Relaxed surfaces of TaSe4 (P4/mcc)

Miller indices refer to the conventional cell with roughly a = 5.9 Å, c = 6.3 Å. A slab's termination, or an adsorbate's site, needn't be the most stable one. Unless it was free, the lattice is the bulk crystal's, which may come from another functional.

A (100) slab with Se4 beyond the crystal's formula (36 Se and 8 Ta atoms), relaxed in PBEsol:
44
Lattice="8.6599 0 0 0.6585 8.6348 0 0 0 28.616" pbc="T T F"
Se 0.077 0.647 7.475
Se 2.206 1.506 7.471
Se 4.982 3.92 9.364
Se 6.678 6.885 9.352
Se 1.674 2.775 9.528
Se 1.301 8.007 9.526
Se 8.22 5.188 10.35
Se 3.448 5.605 10.338
Se 3.683 0.648 10.577
Se 7.282 1.518 10.594
Ta 3.502 3.151 11.406
Ta 5.843 5.419 11.382
Ta 8.141 7.641 11.417
Ta 1.142 1.068 11.464
Se 1.028 3.648 12.131
Se 1.957 7.144 12.119
Se 6.056 2.879 12.269
Se 5.591 7.928 12.253
Se 4.083 4.888 13.332
Se 2.925 1.453 13.399
Se 7.558 5.926 13.379
Se 8.065 0.679 13.45
Se 1.761 2.709 15.237
Se 6.393 7.182 15.217
Se 1.253 7.956 15.166
Se 5.236 3.746 15.284
Se 3.263 5.756 16.347
Se 3.727 0.707 16.363
Se 7.361 1.49 16.497
Se 8.291 4.987 16.485
Ta 1.178 0.994 17.199
Ta 3.475 3.216 17.234
Ta 5.817 5.484 17.21
Ta 8.176 7.567 17.152
Se 2.037 7.117 18.022
Se 5.635 7.987 18.039
Se 5.871 3.03 18.278
Se 1.098 3.446 18.266
Se 8.018 0.628 19.09
Se 7.644 5.86 19.088
Se 2.64 1.75 19.264
Se 4.337 4.715 19.252
Se 7.112 7.129 21.145
Se 9.242 7.988 21.141

A (100) slab with Se6 beyond the crystal's formula (38 Se and 8 Ta atoms), relaxed in PBEsol:
46
Lattice="8.6599 0 0 0.6585 8.6348 0 0 0 30.9268" pbc="T T F"
Se 1.438 0.804 7.457
Se 8.231 0.684 8.791
Se 3.056 1.865 8.859
Se 4.982 3.931 10.524
Se 6.657 6.918 10.508
Se 1.239 8.045 10.631
Se 1.687 2.795 10.663
Se 8.195 5.217 11.462
Se 3.444 5.627 11.512
Se 3.7 0.639 11.729
Se 7.273 1.527 11.768
Ta 3.484 3.157 12.55
Ta 5.853 5.456 12.546
Ta 1.131 1.053 12.612
Ta 8.139 7.645 12.576
Se 1.004 3.633 13.241
Se 1.959 7.147 13.26
Se 6.04 2.903 13.427
Se 5.596 7.937 13.441
Se 2.923 1.458 14.535
Se 4.082 4.888 14.486
Se 7.558 5.922 14.544
Se 8.073 0.676 14.605
Se 1.246 7.959 16.321
Se 1.76 2.713 16.382
Se 5.237 3.747 16.441
Se 6.395 7.177 16.392
Se 3.723 0.698 17.486
Se 3.279 5.732 17.5
Se 7.36 1.487 17.667
Se 8.314 5.002 17.686
Ta 8.187 7.582 18.314
Ta 1.18 0.99 18.351
Ta 3.465 3.179 18.381
Ta 5.835 5.478 18.377
Se 2.046 7.108 19.159
Se 5.618 7.995 19.198
Se 5.874 3.008 19.414
Se 1.123 3.417 19.465
Se 8.079 0.59 20.296
Se 7.631 5.84 20.264
Se 2.662 1.717 20.419
Se 4.336 4.704 20.403
Se 6.262 6.77 22.068
Se 1.087 7.951 22.135
Se 7.88 7.831 23.47

A (100) slab (16 Se and 4 Ta atoms), relaxed in PBEsol:
20
Lattice="5.8861 0 0 0 6.352 0 0 0 24.7282" pbc="T T F"
Se 0.487 0 7.516
Se 5.399 3.176 7.516
Se 3.986 0 8.538
Se 1.901 3.176 8.538
Ta 0 1.588 9.526
Ta 0 4.764 9.526
Se 2.002 0 10.295
Se 3.884 3.176 10.295
Se 4.996 0 11.497
Se 0.89 3.176 11.497
Se 0.89 0 13.232
Se 4.996 3.176 13.232
Se 3.884 0 14.433
Se 2.002 3.176 14.433
Ta 0 1.588 15.202
Ta 0 4.764 15.202
Se 1.901 0 16.191
Se 3.986 3.176 16.191
Se 5.399 0 17.213
Se 0.487 3.176 17.213

A (100) slab with Se6 beyond the crystal's formula (38 Se and 8 Ta atoms), relaxed in PBEsol:
46
Lattice="6.352 0 0 0 11.7721 0 0 0 30.9268" pbc="T T F"
Se 5.088 10.723 7.768
Se 2.919 11.494 8.368
Se 0.064 0.604 8.717
Se 0.073 5.405 10.497
Se 3.248 6.373 10.493
Se 3.213 0.817 10.607
Se 0.1 10.933 10.717
Se 3.251 4.078 11.461
Se 0.072 7.709 11.475
Se 3.247 9.786 11.743
Se 0.073 1.999 11.765
Ta 1.661 5.891 12.526
Ta 4.837 5.891 12.526
Ta 1.664 -0.001 12.636
Ta 4.833 11.766 12.614
Se 3.262 1.982 13.246
Se 0.068 9.77 13.288
Se 0.072 3.894 13.389
Se 3.25 7.893 13.376
Se 3.25 5.044 14.497
Se 0.073 6.733 14.499
Se 0.065 0.868 14.593
Se 3.255 10.895 14.599
Se 3.255 0.877 16.327
Se 0.065 10.904 16.334
Se 0.073 5.039 16.428
Se 3.25 6.728 16.43
Se 0.072 7.878 17.538
Se 0.068 2.002 17.638
Se 3.25 3.879 17.551
Se 3.262 9.79 17.681
Ta 1.664 0.001 18.291
Ta 4.833 0.006 18.313
Ta 1.661 5.881 18.401
Ta 4.837 5.881 18.401
Se 3.247 1.986 19.184
Se 0.073 9.773 19.162
Se 0.072 4.063 19.452
Se 3.251 7.694 19.466
Se 0.1 0.839 20.21
Se 3.213 10.955 20.319
Se 3.248 5.399 20.434
Se 0.073 6.367 20.43
Se 0.064 11.168 22.21
Se 2.919 0.278 22.559
Se 5.088 1.049 23.159

A (100) slab with Se2Ta beyond the crystal's formula (30 Se and 8 Ta atoms), relaxed in PBEsol:
38
Lattice="8.6599 0 0 0.6585 8.6348 0 0 0 24.7282" pbc="T T F"
Se 1.011 8.255 7.271
Se 2.141 2.675 7.424
Se 6.488 6.703 7.424
Se 7.469 1.285 8.037
Se 3.662 0.809 8.579
Se 8.234 5.045 8.579
Se 3.302 5.782 8.669
Ta 1.13 1.076 9.332
Ta 8.16 7.59 9.332
Ta 3.33 3.274 9.576
Ta 5.801 5.563 9.576
Se 5.84 3.043 9.677
Se 0.801 3.573 10.319
Se 1.942 7.25 10.295
Se 5.695 8.108 10.319
Se 8.102 0.602 11.229
Se 2.864 1.536 11.435
Se 7.569 5.896 11.435
Se 4.025 5.002 11.583
Se 5.293 3.633 13.145
Se 1.749 2.739 13.293
Se 6.454 7.099 13.293
Se 1.217 8.033 13.499
Se 3.623 0.527 14.409
Se 7.377 1.385 14.434
Se 8.518 5.062 14.409
Se 3.478 5.592 15.051
Ta 3.518 3.072 15.153
Ta 5.988 5.361 15.153
Ta 1.159 1.044 15.396
Ta 8.189 7.559 15.396
Se 6.016 2.853 16.059
Se 1.085 3.59 16.15
Se 5.657 7.826 16.15
Se 1.849 7.35 16.691
Se 2.83 1.931 17.304
Se 7.177 5.96 17.304
Se 8.308 0.38 17.458

A (100) slab with Se2Ta beyond the crystal's formula (30 Se and 8 Ta atoms), relaxed in PBEsol:
38
Lattice="8.6599 0 0 0.6585 8.6348 0 0 0 24.7282" pbc="T T F"
Se 2.043 2.702 7.413
Se 6.469 6.803 7.413
Se 8.099 0.605 7.548
Se 5.396 3.522 7.831
Se 3.527 0.817 8.521
Se 8.236 5.181 8.521
Se 3.241 5.848 8.681
Ta 1.081 1.241 9.332
Ta 7.999 7.652 9.332
Ta 3.414 3.339 9.543
Ta 5.729 5.484 9.543
Se 5.981 2.891 10.015
Se 1.807 7.396 10.233
Se 0.848 3.673 10.285
Se 5.591 8.069 10.285
Se 8.04 0.67 11.172
Se 2.896 1.59 11.438
Se 7.513 5.868 11.438
Se 4.015 5.013 11.568
Se 5.303 3.622 13.16
Se 1.805 2.767 13.291
Se 6.422 7.045 13.291
Se 1.279 7.965 13.556
Se 3.727 0.566 14.444
Se 8.471 4.962 14.444
Se 7.511 1.239 14.495
Se 3.337 5.744 14.713
Ta 3.589 3.151 15.185
Ta 5.904 5.296 15.185
Ta 1.32 0.983 15.396
Ta 8.238 7.394 15.396
Se 6.078 2.787 16.047
Se 1.082 3.454 16.207
Se 5.792 7.818 16.207
Se 3.923 5.112 16.897
Se 1.22 8.029 17.18
Se 2.849 1.832 17.316
Se 7.275 5.933 17.316
